Relaxed structures: R-3m PtCoO2(0001) on P63/mmc WSe2(0001)

4 cells of PtCoO2(0001) on 3 of WSe2(0001), with [11-20] along [1-100]; the film is strained by +1.5% and +1.5% in the plane and −0.4% along its normal. The learned potential PET-MAD placed the film on the substrate, for up to three pairs of terminations. DFT then relaxed up to 6 Å on each side of the interface, with the rest of the substrate held and the rest of the film rigid, and the same atoms of each slab alone.

The interface (8 Co, 16 O, 8 Pt, 24 Se and 12 W atoms), relaxed in r2SCAN+rVV10:
68
Lattice="0 5.7146 0 -4.949 -2.8573 0 0 0 50.4" pbc="T T F"
Se -4.942 0.946 7.597
Se -1.643 0.946 7.597
Se -3.293 3.803 7.597
W -4.945 -0.959 9.261
W -3.296 1.898 9.261
W -1.646 4.755 9.261
Se -4.945 0.945 10.921
Se -1.646 0.945 10.921
Se -3.295 3.802 10.921
Se -1.65 -0.952 14.237
Se -3.299 1.905 14.237
Se 0 1.905 14.237
W -3.299 -1.905 15.903
W -1.65 0.952 15.903
W 0 3.81 15.903
Se -1.65 -0.952 17.57
Se -3.299 1.905 17.57
Se 0 1.905 17.57
Se -3.299 -1.905 20.779
Se -1.65 0.952 20.779
Se 0 3.81 20.779
W -1.65 -0.952 22.445
W -3.299 1.905 22.445
W 0 1.905 22.445
Se -3.299 -1.905 24.111
Se -1.65 0.952 24.111
Se 0 3.81 24.111
Se -3.296 1.892 27.395
Se -0.002 1.893 27.396
Se -1.648 4.747 27.396
W -4.944 0.94 29.059
W -1.65 0.936 29.059
W -3.298 3.797 29.055
Se -4.944 -0.969 30.733
Se -3.289 1.896 30.745
Se -1.648 4.736 30.747
Pt -4.305 -1.335 33.029
Pt -1.659 -0.171 33.033
Pt -3.985 1.505 33.032
Pt -1.694 2.878 32.971
O -4.147 -1.427 35.065
O -1.667 -0.001 35.068
O -4.142 1.427 35.067
O -1.669 2.858 35.109
Co -3.318 -0.001 36.019
Co -0.844 1.436 36.029
Co -3.314 2.853 36.029
Co -0.85 4.283 36.029
O -2.496 -1.426 36.976
O -0.019 0 36.973
O -2.495 1.425 36.976
O -0.015 2.858 36.977
Pt -2.493 -1.428 38.977
Pt -0.018 0.001 38.977
Pt -2.493 1.43 38.977
Pt -0.018 2.858 38.977
O -2.49 -1.425 40.948
O -0.016 0.004 40.948
O -2.49 1.433 40.948
O -0.016 2.861 40.948
Co -4.141 -1.427 41.928
Co -1.667 0.001 41.928
Co -4.141 1.43 41.928
Co -1.667 2.859 41.928
O -3.318 0 42.782
O -0.843 1.429 42.782
O -3.318 2.858 42.782
O -0.843 4.286 42.782

The strained slab of R-3m PtCoO2(0001) alone (8 Co, 16 O and 8 Pt atoms), relaxed in r2SCAN+rVV10:
32
Lattice="0 5.7146 0 -4.949 -2.8573 0 0 0 23.04" pbc="T T F"
Pt -4.144 -1.439 6.664
Pt -1.67 -0.011 6.664
Pt -4.144 1.418 6.664
Pt -1.67 2.847 6.664
O -4.142 -1.436 8.693
O -1.668 -0.008 8.694
O -4.142 1.421 8.693
O -1.668 2.849 8.693
Co -3.318 -0.008 9.64
Co -0.843 1.421 9.64
Co -3.318 2.849 9.64
Co -0.843 4.278 9.64
O -2.492 -1.437 10.595
O -0.018 -0.008 10.595
O -2.492 1.421 10.595
O -0.018 2.849 10.595
Pt -2.492 -1.434 12.596
Pt -0.017 -0.005 12.596
Pt -2.492 1.424 12.596
Pt -0.017 2.852 12.596
O -2.489 -1.431 14.566
O -0.015 -0.002 14.566
O -2.489 1.426 14.566
O -0.015 2.855 14.566
Co -4.14 -1.433 15.547
Co -1.666 -0.005 15.547
Co -4.14 1.424 15.547
Co -1.666 2.853 15.547
O -3.317 -0.006 16.401
O -0.842 1.423 16.401
O -3.317 2.852 16.401
O -0.842 4.28 16.401
